Relaxed structures from a DFT study of F on As's site in GaAlAs2 (P-4m2)

They can include metastable forms and reference structures, such as a clean host or a free molecule. Learned potentials proposed many of the starting structures, and made any amorphous part.

A periodic cell (Al12As23FGa12, charge +2), relaxed in r2SCAN:
48
Lattice="-4.0142 -8.0284 -5.6691 4.0142 -8.0284 5.6691 -8.0284 4.0142 5.6691" pbc="T T T"
F -4.017 -6.003 -3.314
Al -5.828 -6.009 -2.714
Al -2.216 -6.014 -2.731
As -2.05 -12.034 -1.489
As -2.052 -8.054 -1.423
As -5.983 -8.04 -1.41
As -5.998 -3.989 -1.38
As -2.048 -3.975 -1.423
Ga -3.999 -12.036 0.029
Ga -8.04 -4.016 0.017
Ga -4.015 -8.053 0.05
Ga -4.013 -3.982 0.052
As -3.988 -10.049 1.448
As 0.009 -10.011 1.43
As -8.031 -6.034 1.384
As -3.992 -6.019 1.418
As -0.006 -6.029 1.41
As -8.234 -2.012 1.435
As -0.048 -2.039 1.421
As -4.08 -1.998 1.465
Al -6.041 -10.039 2.774
Al -10.038 -5.991 2.771
Al -6.014 -5.999 2.784
Al -2.002 -6.022 2.848
Al -6.145 -2.01 2.823
Al -2.002 -10.032 2.869
Al -2.061 -2.006 2.853
As -5.973 -12.052 4.174
As -5.96 -8.037 4.192
As 1.951 -8.032 4.183
As -6.031 -4.019 4.217
As -1.974 -4.016 4.247
As -6.026 0 4.211
As -1.993 -8.025 4.266
Ga -8.018 -7.597 5.324
Ga -8.031 3.575 5.314
Ga -8.031 -3.979 5.622
Ga -4.004 -4.016 5.622
Ga -8.031 -0.044 5.627
Ga -4.02 0.001 5.624
Ga 0.002 -8.05 5.705
Ga -3.998 -8.034 5.694
As -4.006 -2.009 7.031
As -3.929 -6.009 7.058
As 0.223 -6.029 7.089
Al -1.876 -6.054 8.439
Al -5.955 -6.041 8.437
Al -5.989 -2.005 8.431

A periodic cell (Al12As23FGa12), relaxed in r2SCAN:
48
Lattice="-4.0142 -8.0284 -5.6691 4.0142 -8.0284 5.6691 -8.0284 4.0142 5.6691" pbc="T T T"
F -4.024 -5.992 -2.982
Al -5.869 -6.005 -2.662
Al -2.178 -6.007 -2.668
As -2 -12.065 -1.528
As -6.019 -8.054 -1.385
As -2.018 -8.08 -1.414
As -6.035 -3.964 -1.366
As -2.029 -3.942 -1.4
Ga -3.944 -12.065 -0.046
Ga -4.004 -8.048 0.024
Ga -8.101 -3.99 -0.013
Ga -4.026 -3.97 0.043
As 0.043 -10.292 1.335
As -0.03 -6.027 1.324
As -0.028 -1.76 1.344
As -3.935 -10.066 1.383
As -8.052 -6.01 1.382
As -4.017 -6.019 1.417
As -8.236 -1.997 1.443
As -4.069 -1.976 1.456
Al -5.957 -10.046 2.734
Al -1.925 -10.058 2.803
Al -10.074 -6.005 2.771
Al -6.047 -6.032 2.799
Al -1.991 -6.029 2.81
Al -6.141 -1.998 2.824
Al -2.001 -1.98 2.812
As -6.025 -12.021 4.162
As -6.004 -8.068 4.159
As -1.977 -8.043 4.224
As 1.989 -8.027 4.152
As -6.032 -4.027 4.204
As -1.957 -4.013 4.205
As -6.039 0.024 4.212
Ga -8.043 -11.588 5.542
Ga -8.017 -8.53 5.547
Ga -4.025 -8.054 5.618
Ga -8.019 -4.129 5.647
Ga -3.989 -4.007 5.6
Ga 0.038 -8.028 5.651
Ga -4.045 -0.006 5.657
Ga -8.031 0.117 5.653
As -3.941 -6.027 7.016
As -4.01 -2.025 7.047
As 0.199 -6.022 7.099
Al -5.979 -6.04 8.418
Al -1.92 -6.016 8.446
Al -6.071 -2.018 8.407

A periodic cell (Al12As23FGa12, charge -2), relaxed in r2SCAN:
48
Lattice="-4.0142 -8.0284 -5.6691 4.0142 -8.0284 5.6691 -8.0284 4.0142 5.6691" pbc="T T T"
Al -2.68 -6.002 -3.62
F -4.437 -6.032 -2.947
Al -2.022 -10.105 -2.758
Al -6.166 -6.006 -2.552
As -2.104 -7.915 -1.632
As -2.113 -4.102 -1.639
As -6.055 -3.915 -1.366
As -1.786 -12.083 -1.283
As -6.109 -8.093 -1.338
Ga -3.977 -8.016 -0.057
Ga -0.109 -7.984 -0.1
Ga -3.967 -3.973 -0.055
Ga -0.129 -4.025 -0.103
Ga -3.893 -12.03 -0.02
Ga -8.072 -3.95 -0.014
Ga -11.677 -3.83 0.342
As -3.967 -10.011 1.395
As 0.049 -9.942 1.407
As -8.068 -5.993 1.404
As -3.989 -5.987 1.374
As 0.035 -6.003 1.393
As -0.006 -2.083 1.432
As -8.209 -1.967 1.395
As -4.05 -1.993 1.424
Al -5.973 -10.017 2.804
Al -1.95 -9.994 2.802
Al -6.01 -5.984 2.764
Al -1.975 -6.002 2.799
Al -6.134 -1.987 2.779
Al -2.016 -2.014 2.825
Al 2.039 -9.953 2.889
Al 2.033 -6.032 2.916
As -5.94 -7.976 4.148
As -5.986 -12.051 4.156
As -1.911 -7.996 4.229
As -6.048 -3.986 4.2
As -6.07 0.008 4.213
As -1.96 -4.016 4.25
As 2.234 -7.995 4.394
Ga -3.955 -8.033 5.6
Ga 0.133 -8.029 5.647
Ga -4.009 -4.008 5.643
Ga -4.106 -0.022 5.721
Ga -7.626 -8.192 5.998
As -4 -6.021 7.05
As 0.093 -6.023 7.09
As -4.021 -2.031 7.112
Al -1.971 -6.02 8.446

A periodic cell (Al12As23FGa12, charge -1, atomic moments summing to 0.5 μB), relaxed in r2SCAN:
48
Lattice="-4.0142 -8.0284 -5.6691 4.0142 -8.0284 5.6691 -8.0284 4.0142 5.6691" pbc="T T T"
Al -2.59 -5.983 -3.426
F -4.403 -6.021 -2.949
Al -2.008 -10.086 -2.787
Al -6.139 -6.005 -2.551
As -2.099 -7.927 -1.62
As -2.111 -4.075 -1.609
As -6.057 -3.918 -1.353
As -1.827 -12.084 -1.322
As -6.102 -8.091 -1.341
Ga -3.988 -8.013 -0.051
Ga -0.084 -7.999 -0.117
Ga -0.105 -4.017 -0.109
Ga -3.908 -12.035 -0.014
Ga -8.067 -3.95 0.008
Ga -3.983 -3.979 -0.033
Ga -11.779 -3.803 0.216
As -3.952 -10.011 1.384
As 0.049 -9.999 1.397
As -8.054 -5.997 1.408
As -3.995 -5.999 1.387
As 0.017 -6.01 1.383
As -8.192 -1.964 1.414
As -4.044 -1.991 1.426
As 0 -2.024 1.417
Al -5.963 -10.019 2.786
Al -1.953 -10.006 2.812
Al -6.015 -5.995 2.782
Al -1.982 -6.005 2.807
Al -6.116 -1.989 2.794
Al -2.015 -2.008 2.828
Al 2.019 -6.03 2.878
As -5.981 -12.031 4.176
As -5.934 -8.004 4.165
As -1.914 -8.002 4.231
As -6.033 -3.994 4.203
As -1.954 -4.015 4.246
As -6.055 0.01 4.219
As 2.177 -7.988 4.36
Ga -3.949 -8.034 5.615
Ga -4 -4.007 5.643
Ga 0.105 -8.02 5.667
Ga -4.094 -0.022 5.722
Ga -7.723 -8.225 5.877
As -3.985 -6.019 7.052
As 0.097 -6.013 7.108
As -4.019 -2.032 7.108
Al -5.979 -5.951 8.53
Al -1.971 -6.016 8.465

A periodic cell (Al12As23FGa12, charge +1, atomic moments summing to 0.4 μB), relaxed in r2SCAN:
48
Lattice="-4.0142 -8.0284 -5.6691 4.0142 -8.0284 5.6691 -8.0284 4.0142 5.6691" pbc="T T T"
F -4.038 -6.006 -3.169
Al -5.842 -6.008 -2.706
Al -2.204 -6.012 -2.733
As -2.032 -12.047 -1.49
As -2.036 -8.059 -1.421
As -6 -8.05 -1.4
As -6.012 -3.976 -1.377
As -2.034 -3.969 -1.418
Ga -3.984 -12.05 0.003
Ga -4.009 -8.056 0.041
Ga -8.053 -4.008 0.011
Ga -4.013 -3.97 0.043
As -3.974 -10.06 1.434
As 0.027 -10.085 1.4
As -8.044 -6.029 1.394
As -3.999 -6.015 1.412
As -0.02 -6.027 1.386
As -8.228 -2.002 1.436
As -0.038 -1.957 1.401
As -4.085 -1.989 1.471
Al -6.015 -10.04 2.778
Al -1.969 -10.035 2.845
Al -10.049 -6.004 2.788
Al -6.027 -6.006 2.79
Al -2.003 -6.027 2.84
Al -6.152 -2.007 2.828
Al -2.041 -2.004 2.84
As -5.983 -12.046 4.179
As -5.973 -8.033 4.18
As 1.96 -8.029 4.176
As -6.028 -4.023 4.218
As -1.974 -4.016 4.237
As -6.036 0.012 4.211
As -1.981 -8.034 4.26
Ga -8.013 -7.944 5.49
Ga -8.027 -4.025 5.634
Ga -4.001 -4.018 5.626
Ga -8.031 0.012 5.642
Ga -4.034 0.002 5.636
Ga -4.008 -8.039 5.662
Ga 0.02 -8.037 5.694
As -4.007 -2.011 7.043
As -3.937 -6.022 7.053
As 0.208 -6.022 7.102
Al -5.961 -6.036 8.444
Al -1.895 -6.037 8.446
Al -6.021 -2.007 8.434
Ga -4.017 -4.121 11.139

A periodic cell (Al12As23FGa12, charge +1, atomic moments summing to 0.4 μB), relaxed in r2SCAN:
48
Lattice="-4.0142 -8.0284 -5.6691 4.0142 -8.0284 5.6691 -8.0284 4.0142 5.6691" pbc="T T T"
F -4.046 -5.995 -3.192
Al -5.855 -5.987 -2.713
Al -2.218 -5.99 -2.738
As -2.025 -12.011 -1.493
As -6.014 -8.024 -1.411
As -2.05 -8.034 -1.429
As -6.026 -3.956 -1.393
As -2.057 -3.944 -1.433
Ga -3.983 -12.023 -0.019
Ga -4.023 -8.032 0.028
Ga -8.061 -3.989 0.009
Ga -4.031 -3.961 0.033
As 0.001 -10.058 1.376
As -3.984 -10.034 1.416
As -8.047 -6.005 1.382
As -4.011 -5.998 1.407
As -0.022 -6.003 1.369
As -8.239 -1.981 1.425
As -4.091 -1.968 1.444
As -0.047 -1.956 1.41
Al -6.02 -9.997 2.766
Al -1.981 -10.007 2.832
Al -10.043 -5.983 2.787
Al -6.035 -5.984 2.79
Al -2.007 -5.999 2.823
Al -6.153 -1.982 2.815
Al -2.066 -1.98 2.836
As -5.983 -12.022 4.154
As -5.996 -8.004 4.174
As -1.995 -8.004 4.246
As 1.948 -8.005 4.16
As -6.043 -3.992 4.207
As -1.985 -3.994 4.229
As -6.042 0.033 4.204
Ga -8.018 -8.02 5.557
Ga -4.027 -8.021 5.641
Ga -8.039 -4.007 5.627
Ga -4.015 -3.988 5.616
Ga -8.047 0.026 5.623
Ga -4.042 0.02 5.633
Ga 0.004 -8.012 5.681
As -3.956 -5.998 7.033
As -4.02 -1.99 7.043
As 0.198 -5.997 7.085
Al -5.994 -6.013 8.415
Al -1.909 -6.024 8.423
Al -6.032 -1.962 8.431
Ga -4.023 -4.271 11.034

A periodic cell (Al12As23FGa12, charge -1, atomic moments summing to 0.6 μB), relaxed in r2SCAN:
48
Lattice="-4.0142 -8.0284 -5.6691 4.0142 -8.0284 5.6691 -8.0284 4.0142 5.6691" pbc="T T T"
F -4.082 -6.006 -2.894
Al -2.225 -5.996 -2.839
Al -5.908 -6.009 -2.7
As -1.903 -12.066 -1.492
As -2.004 -8.045 -1.5
As -2.017 -3.96 -1.49
As -6.019 -8.069 -1.431
As -6.026 -3.953 -1.419
Ga -3.902 -12.054 -0.087
Ga -8.091 -3.988 -0.076
Ga -3.981 -8.045 -0.039
Ga -3.997 -3.968 -0.029
As 0.056 -10.13 1.323
As -8.035 -6.009 1.336
As 0.017 -6.015 1.324
As 0 -1.904 1.336
As -3.937 -10.051 1.351
As -3.995 -6.009 1.356
As -8.206 -1.991 1.375
As -4.042 -1.974 1.395
Al -5.952 -10.036 2.73
Al -6.02 -6.025 2.749
Al -1.919 -10.025 2.761
Al -10.049 -6.051 2.763
Al -1.974 -6.021 2.765
Al -6.112 -1.997 2.761
Al -1.982 -2.012 2.771
As -6.025 -12.036 4.125
As -5.993 -8.035 4.124
As -1.958 -8.025 4.187
As 2.082 -8.016 4.173
As -6.015 -4.012 4.158
As -1.944 -4.021 4.183
As -6.025 0.013 4.163
Ga -4.011 -8.035 5.561
Ga 0.086 -8.021 5.585
Ga -8.015 -4.058 5.606
Ga -3.979 -4.009 5.577
Ga -4.035 -0.015 5.621
Ga -8.03 0.063 5.608
Ga -7.961 -11.64 5.711
Ga -7.911 -8.44 5.733
As -3.94 -6.027 6.989
As 0.196 -6.024 7.047
As -3.994 -2.023 7.021
Al -5.973 -5.984 8.409
Al -1.906 -6.011 8.407
Al -6.023 -2.012 8.429

A periodic cell (Al24As47FGa24, charge +2), relaxed in r2SCAN:
96
Lattice="8.0284 0 -11.3381 4.0142 12.0426 -5.6691 8.0284 4.0142 11.3381" pbc="T T T"
As 10.059 8.027 -12.779
As 10.081 12.023 -12.745
As 14.017 12.021 -12.746
Ga 12.056 8.042 -11.337
Ga 12.051 12.021 -11.277
As 12.078 6.034 -9.922
As 8.045 6.068 -9.905
As 8.053 10.049 -9.945
As 12.037 10.021 -9.886
As 16.039 14.05 -9.945
F 8.038 2.01 -8.987
Al 10.083 6.027 -8.509
Al 10.03 10.035 -8.488
Al 14.059 10.04 -8.506
Al 6.226 2.012 -8.394
Al 9.837 2.009 -8.391
As 6.069 4.044 -7.079
As 10.006 4.04 -7.076
As 6.045 8.034 -7.108
As 10.032 8.022 -7.092
As 14.062 8.029 -7.114
As 6.08 12.04 -7.144
As 14.04 12.049 -7.103
As 10.017 12.05 -7.083
Ga 12.054 4.011 -5.69
Ga 8.039 8.018 -5.663
Ga 12.056 8.024 -5.695
Ga 16.05 12.048 -5.704
Ga 12.036 12.055 -5.679
Ga 8.036 4.05 -5.61
Ga 8.038 12.033 -5.631
As 4.032 2.01 -4.269
As 4.05 6.011 -4.275
As 12.037 6.019 -4.27
As 12.032 10.032 -4.281
As 16.072 10.036 -4.292
As 16.034 14.04 -4.263
As 11.97 14.052 -4.253
As 8.028 2.016 -4.231
As 8.036 6.043 -4.207
As 4.014 9.992 -4.229
As 8.043 10.02 -4.243
Al 14.079 6.02 -2.923
Al 14.049 10.067 -2.909
Al 14.008 14.052 -2.866
Al 6.021 2.012 -2.824
Al 10.043 2.017 -2.827
Al 6.024 6.026 -2.812
Al 10.056 6.025 -2.822
Al 6.051 10.027 -2.833
Al 10.054 10.026 -2.832
Al 18.026 14.05 -2.846
As 2.066 4.017 -1.481
As 14.005 4.018 -1.486
As 14.008 8.028 -1.49
As 10.02 12.046 -1.451
As 14.044 12.043 -1.458
As 6.016 4.013 -1.407
As 10.049 4.023 -1.411
As 6.031 8.035 -1.414
As 10.061 8.024 -1.413
Ga 16.062 8.483 -0.352
Ga 16.059 12.089 -0.057
Ga 4.026 4.019 0.033
Ga 8.033 4.017 0.003
Ga 12.044 4.013 0.021
Ga 8.049 8.031 0
Ga 12.053 8.038 0.023
Ga 8.033 12.043 -0.018
Ga 12.035 12.049 -0.044
As 3.811 2.005 1.438
As 8.104 6.026 1.414
As 12.258 6.026 1.43
As 8.024 10.044 1.406
As 12.047 10.058 1.397
As 12.05 14.051 1.375
Al 5.915 2.006 2.812
Al 6.077 6.026 2.817
Al 10.15 6.026 2.802
Al 10.037 10.047 2.802
Al 14.031 10.044 2.818
Al 10.032 14.021 2.762
Al 14.06 14.02 2.769
As 6.011 4.013 4.212
As 10.051 4.019 4.204
As 10.059 8.035 4.202
As 10.033 12.051 4.218
Ga 12.044 15.6 5.32
Ga 8.033 4.004 5.608
Ga 12.038 4.029 5.635
Ga 8.046 8.036 5.615
Ga 12.042 8.02 5.635
Ga 12.046 12.001 5.616
As 8.042 6.017 7.02
Al 10.021 6.019 8.429
Al 10.054 10.069 8.435

A periodic cell (Al24As47FGa24), relaxed in r2SCAN:
96
Lattice="8.0284 0 -11.3381 4.0142 12.0426 -5.6691 8.0284 4.0142 11.3381" pbc="T T T"
Al 10.073 10.045 -14.204
As 10.045 8.033 -12.767
As 10.055 11.991 -12.709
As 14.042 12.01 -12.691
Ga 8.036 7.895 -11.333
Ga 12.039 8.025 -11.323
Ga 8.022 11.999 -11.33
Ga 12.043 12.016 -11.26
As 8.035 5.763 -9.994
As 12.052 6.015 -9.905
As 8.022 9.963 -9.923
As 12.035 10.011 -9.862
As 16.071 14.055 -9.896
F 8.024 2.016 -8.634
Al 6.07 6.018 -8.533
Al 10.004 5.999 -8.538
Al 10.006 10.036 -8.482
Al 14.06 10.034 -8.48
Al 6.187 2.009 -8.308
Al 9.862 2.007 -8.318
As 6.031 8.03 -7.094
As 10.008 8.008 -7.11
As 14.053 8.019 -7.086
As 14.047 12.047 -7.074
As 6.03 12.062 -7.125
As 10.007 12.054 -7.068
As 6.044 4.071 -7.04
As 10.022 4.054 -7.04
Ga 12.053 4.007 -5.662
Ga 4.019 4.059 -5.651
Ga 8.023 8.036 -5.658
Ga 12.022 8.024 -5.694
Ga 4.026 8.158 -5.655
Ga 12.027 12.042 -5.661
Ga 16.066 12.054 -5.668
Ga 8.031 4.056 -5.595
Ga 7.988 12.059 -5.65
As 4.051 2.005 -4.284
As 12.008 6.022 -4.275
As 12.037 10.022 -4.251
As 16.064 10.034 -4.262
As 4.024 10.289 -4.317
As 8.044 2.017 -4.21
As 4.017 6.094 -4.242
As 8.013 6.055 -4.19
As 8.015 10.04 -4.234
As 11.987 14.046 -4.233
As 16.054 14.056 -4.236
Al 2.057 2 -2.889
Al 14.01 6.024 -2.891
Al 6.023 2.014 -2.817
Al 10.056 2.021 -2.803
Al 5.996 6.033 -2.793
Al 10.037 6.032 -2.809
Al 10.033 10.024 -2.829
Al 14.061 10.02 -2.849
Al 18.059 10.041 -2.837
Al 5.985 10.059 -2.847
Al 14.029 14.04 -2.836
As 2.017 3.988 -1.467
As 14.053 4.047 -1.456
As 14.062 7.999 -1.456
As 6.007 4.011 -1.388
As 10.056 4.031 -1.387
As 10.059 8.029 -1.39
As 6.015 8.055 -1.408
As 10.027 12.041 -1.427
As 14.06 12.022 -1.431
Ga 16.063 4.511 -0.077
Ga 16.073 7.51 -0.081
Ga 3.974 4.004 0.012
Ga 8.034 4.017 0.017
Ga 12.089 4.026 0.013
Ga 8.04 8.04 0.012
Ga 12.095 8.015 0.007
Ga 8.051 12.046 0.028
Ga 12.049 12.035 -0.017
As 8.097 6.028 1.435
As 8.044 10.041 1.448
As 12.068 10.034 1.417
As 12.051 14.047 1.398
As 3.816 2.012 1.473
As 12.249 6.021 1.467
Al 5.923 2.004 2.828
Al 6.054 6.024 2.825
Al 10.151 6.028 2.83
Al 10.069 10.047 2.843
Al 14.043 14.045 2.83
Al 10.066 14.06 2.837
As 6.012 4.013 4.233
As 10.049 4.014 4.234
As 10.062 8.034 4.245
As 10.051 12.06 4.254
Ga 8.03 4.014 5.645
Ga 8.041 8.017 5.661
As 8.035 6.013 7.076

A periodic cell (Al24As47FGa24, charge -2), relaxed in r2SCAN:
96
Lattice="8.0284 0 -11.3381 4.0142 12.0426 -5.6691 8.0284 4.0142 11.3381" pbc="T T T"
As 13.952 12.183 -12.95
As 10.016 8.019 -12.742
As 9.952 11.952 -12.665
Ga 12.073 12.026 -11.386
Ga 12.04 8.003 -11.326
Ga 8.348 3.798 -10.997
As 12.017 5.992 -9.92
As 8.015 6.05 -9.909
As 8.009 10.008 -9.879
As 12.038 10.031 -9.924
As 16.059 14.062 -9.915
Al 9.311 2.007 -9.273
F 7.581 1.992 -8.57
Al 9.996 6.012 -8.471
Al 10.041 10.025 -8.495
Al 14.033 10.029 -8.502
Al 5.863 2.008 -8.192
As 9.943 3.881 -7.275
As 6 8.036 -7.071
As 10.045 8.03 -7.065
As 14.035 8.02 -7.085
As 6.04 12.012 -7.132
As 10.067 12.032 -7.091
As 14.04 12.046 -7.091
As 5.948 4.108 -7.001
Ga 8.065 4.031 -5.711
Ga 11.907 3.985 -5.748
Ga 8.024 8.043 -5.654
Ga 16.04 12.036 -5.663
Ga 8.033 12.063 -5.71
Ga 12.04 8.016 -5.628
Ga 12.053 12.019 -5.639
As 8.023 2.007 -4.274
As 4.006 2.006 -4.241
As 3.996 6.045 -4.218
As 8.048 6.022 -4.242
As 12.051 5.979 -4.241
As 4 10.003 -4.235
As 12.069 10.011 -4.185
As 16.035 10.031 -4.234
As 8.006 10.051 -4.241
As 11.965 14.042 -4.229
As 16.023 14.037 -4.227
Al 2.012 1.998 -2.822
Al 6.038 2.003 -2.84
Al 10.029 2.016 -2.849
Al 6.033 6.026 -2.839
Al 10.051 6.019 -2.82
Al 14.054 6.003 -2.751
Al 5.983 10.043 -2.8
Al 10.015 10.027 -2.826
Al 18.05 10.041 -2.827
Al 13.996 14.041 -2.828
Al 18.055 14.021 -2.834
Al 14.08 9.955 -2.732
As 2.027 4.031 -1.466
As 6.061 4.019 -1.433
As 10.086 4.008 -1.396
As 6.034 8.018 -1.405
As 10.072 8.021 -1.392
As 14.03 12.036 -1.413
As 9.974 12.052 -1.434
As 14.232 4.049 -1.269
As 14.234 7.966 -1.267
Ga 7.896 12.091 -0.09
Ga 4.024 3.981 -0.049
Ga 8.057 4.003 0.005
Ga 12.137 4.004 0.009
Ga 8.04 8.024 0.015
Ga 12.131 8.026 0.003
Ga 11.995 12.048 -0.013
Ga 16.036 12.04 0.023
Ga 15.99 16.021 0.068
Ga 0.314 0.21 0.339
As 3.812 2.002 1.387
As 8.037 6.013 1.441
As 12.022 10.044 1.425
As 7.989 10.07 1.387
As 12.009 14.041 1.428
As 12.105 6.018 1.461
Al 5.86 2.005 2.793
Al 5.995 6.008 2.83
Al 9.997 10.056 2.816
Al 14.044 10.068 2.829
Al 14.027 14.036 2.838
Al 10.053 6.018 2.85
Al 10.037 14.122 2.901
As 5.955 3.997 4.24
As 10.018 12.051 4.246
As 9.998 4.007 4.266
As 10.005 8.042 4.25
Ga 7.969 4.007 5.671
Ga 8.004 8.011 5.687
Ga 11.981 8.064 5.726
Ga 12.021 12.047 5.686
As 8.009 6.006 7.11

A periodic cell (Al24As47FGa24, charge -1, atomic moments summing to 0.5 μB), relaxed in r2SCAN:
96
Lattice="8.0284 0 -11.3381 4.0142 12.0426 -5.6691 8.0284 4.0142 11.3381" pbc="T T T"
As 13.964 12.16 -12.923
As 10.025 8.027 -12.74
As 9.964 11.959 -12.666
Ga 12.064 12.03 -11.368
Ga 12.052 8.014 -11.328
Ga 8.243 0.247 -11.135
Ga 8.268 3.745 -11.114
As 8.02 5.977 -9.919
As 12.037 6.001 -9.922
As 8.009 9.995 -9.877
As 12.046 10.034 -9.919
As 16.06 14.064 -9.92
Al 9.458 2.025 -9.019
F 7.644 1.995 -8.577
Al 10.011 6.018 -8.496
Al 10.042 10.027 -8.496
Al 14.047 10.035 -8.505
Al 5.911 2.007 -8.202
As 9.947 3.917 -7.249
As 6.013 8.031 -7.071
As 10.043 8.024 -7.077
As 14.043 8.026 -7.091
As 6.055 12.034 -7.12
As 10.067 12.037 -7.09
As 14.048 12.046 -7.091
As 5.952 4.102 -7
Ga 11.948 3.975 -5.758
Ga 8.046 4.032 -5.694
Ga 8.033 8.04 -5.656
Ga 16.044 12.037 -5.66
Ga 8.047 12.061 -5.692
Ga 12.043 8.018 -5.649
Ga 12.059 12.023 -5.644
As 8.034 2.01 -4.268
As 12.037 5.978 -4.272
As 4.017 2.007 -4.248
As 8.049 6.025 -4.239
As 3.999 6.064 -4.213
As 8.022 10.046 -4.243
As 12.07 10.009 -4.202
As 16.048 10.03 -4.235
As 4.011 10.075 -4.244
As 11.984 14.045 -4.236
As 16.033 14.04 -4.23
Al 2.022 2.002 -2.841
Al 6.041 2.008 -2.838
Al 10.038 2.016 -2.842
Al 6.035 6.029 -2.833
Al 10.056 6.019 -2.824
Al 14.042 6.004 -2.802
Al 6.001 10.045 -2.818
Al 10.03 10.027 -2.827
Al 14.082 9.97 -2.759
Al 18.05 10.046 -2.817
Al 14.008 14.039 -2.829
Al 18.059 14.034 -2.835
As 2.04 4.015 -1.456
As 6.062 4.019 -1.425
As 10.088 4.012 -1.4
As 6.04 8.03 -1.41
As 10.081 8.021 -1.398
As 14.035 12.03 -1.415
As 9.998 12.051 -1.434
As 14.181 4.054 -1.319
As 14.198 7.96 -1.312
Ga 7.933 12.096 -0.085
Ga 4.035 3.989 -0.032
Ga 8.064 4.009 0.006
Ga 12.12 4.01 0.018
Ga 8.053 8.029 0.008
Ga 12.124 8.023 0.007
Ga 12.012 12.046 -0.004
Ga 16.039 12.01 0.019
Ga 15.994 16.014 0.061
As 3.848 2.006 1.4
As 8.056 6.021 1.437
As 12.031 10.041 1.423
As 8 10.074 1.378
As 12.022 14.047 1.427
As 12.131 6.021 1.465
Al 5.899 2.005 2.802
Al 6.016 6.017 2.827
Al 10.072 6.023 2.85
Al 10.008 10.061 2.814
Al 14.046 10.055 2.831
Al 14.026 14.036 2.849
Al 10.044 14.101 2.88
As 5.985 4.003 4.232
As 10.01 8.05 4.245
As 10.01 4.007 4.258
As 10.021 12.055 4.251
Ga 7.991 4.011 5.671
Ga 8.011 8.019 5.678
Ga 11.98 8.075 5.724
Ga 12.027 12.078 5.681
As 8.018 6.013 7.1

A periodic cell (Al24As47FGa24, charge +1, atomic moments summing to 0.4 μB), relaxed in r2SCAN:
96
Lattice="8.0284 0 -11.3381 4.0142 12.0426 -5.6691 8.0284 4.0142 11.3381" pbc="T T T"
As 10.043 8.035 -12.77
As 10.057 12.016 -12.734
As 14.014 12.022 -12.727
Ga 12.037 8.033 -11.325
Ga 12.034 12.022 -11.274
As 8.031 5.993 -9.924
As 12.062 6.024 -9.907
As 8.034 10.027 -9.931
As 12.03 10.02 -9.876
As 16.042 14.052 -9.921
F 8.017 2.011 -8.841
Al 10.045 6.027 -8.511
Al 10.014 10.044 -8.483
Al 14.051 10.037 -8.492
Al 6.211 2.011 -8.377
Al 9.84 2.009 -8.378
As 10.005 4.045 -7.066
As 6.046 4.051 -7.067
As 6.027 8.035 -7.094
As 10.018 8.027 -7.093
As 14.049 8.027 -7.092
As 6.055 12.043 -7.135
As 14.037 12.048 -7.088
As 10.007 12.059 -7.074
Ga 12.039 4.013 -5.672
Ga 8.024 8.03 -5.658
Ga 12.033 8.028 -5.681
Ga 16.046 12.048 -5.679
Ga 12.026 12.053 -5.669
Ga 8.024 4.053 -5.61
Ga 8.009 12.052 -5.64
As 4.022 2.011 -4.26
As 4.023 6.036 -4.256
As 12.021 6.022 -4.259
As 12.025 10.037 -4.261
As 16.06 10.035 -4.27
As 4.011 10.067 -4.251
As 8.029 2.019 -4.223
As 8.021 6.048 -4.201
As 8.023 10.035 -4.238
As 16.029 14.048 -4.243
As 11.971 14.055 -4.242
Al 14.045 6.027 -2.884
Al 14.045 10.052 -2.875
Al 6.014 2.017 -2.822
Al 10.039 2.021 -2.812
Al 6.004 6.027 -2.806
Al 10.04 6.033 -2.81
Al 6.02 10.036 -2.83
Al 10.035 10.027 -2.825
Al 14.005 14.048 -2.845
Al 18.044 14.053 -2.847
As 2.038 4.014 -1.469
As 14.016 4.024 -1.468
As 14.022 8.03 -1.469
As 6.003 4.013 -1.396
As 10.049 4.029 -1.396
As 6.012 8.039 -1.406
As 10.053 8.03 -1.391
As 10.016 12.043 -1.431
As 14.045 12.037 -1.438
Ga 16.058 8.125 -0.158
Ga 3.993 4.012 0.025
Ga 8.026 4.019 0.007
Ga 12.059 4.019 0.024
Ga 8.033 8.031 0.01
Ga 12.067 8.026 0.024
Ga 8.025 12.048 0
Ga 12.035 12.044 -0.023
Ga 16.055 12.037 -0.025
As 8.093 6.025 1.427
As 8.021 10.044 1.422
As 12.045 10.046 1.414
As 12.039 14.052 1.395
As 3.817 2.011 1.459
As 12.239 6.022 1.453
Al 5.917 2.008 2.829
Al 6.061 6.028 2.828
Al 10.14 6.028 2.821
Al 10.036 10.046 2.823
Al 14.046 10.045 2.825
Al 10.034 14.036 2.803
Al 14.045 14.03 2.8
As 6.002 4.017 4.232
As 10.046 4.018 4.226
As 10.05 8.036 4.229
As 10.026 12.051 4.238
Ga 12.041 15.941 5.497
Ga 8.026 4.011 5.633
Ga 8.034 8.026 5.646
Ga 12.036 12.053 5.647
Ga 12.034 4.014 5.661
Ga 12.038 8.037 5.662
As 8.026 6.015 7.059
Al 10.031 6.021 8.458
Al 10.034 10.059 8.474
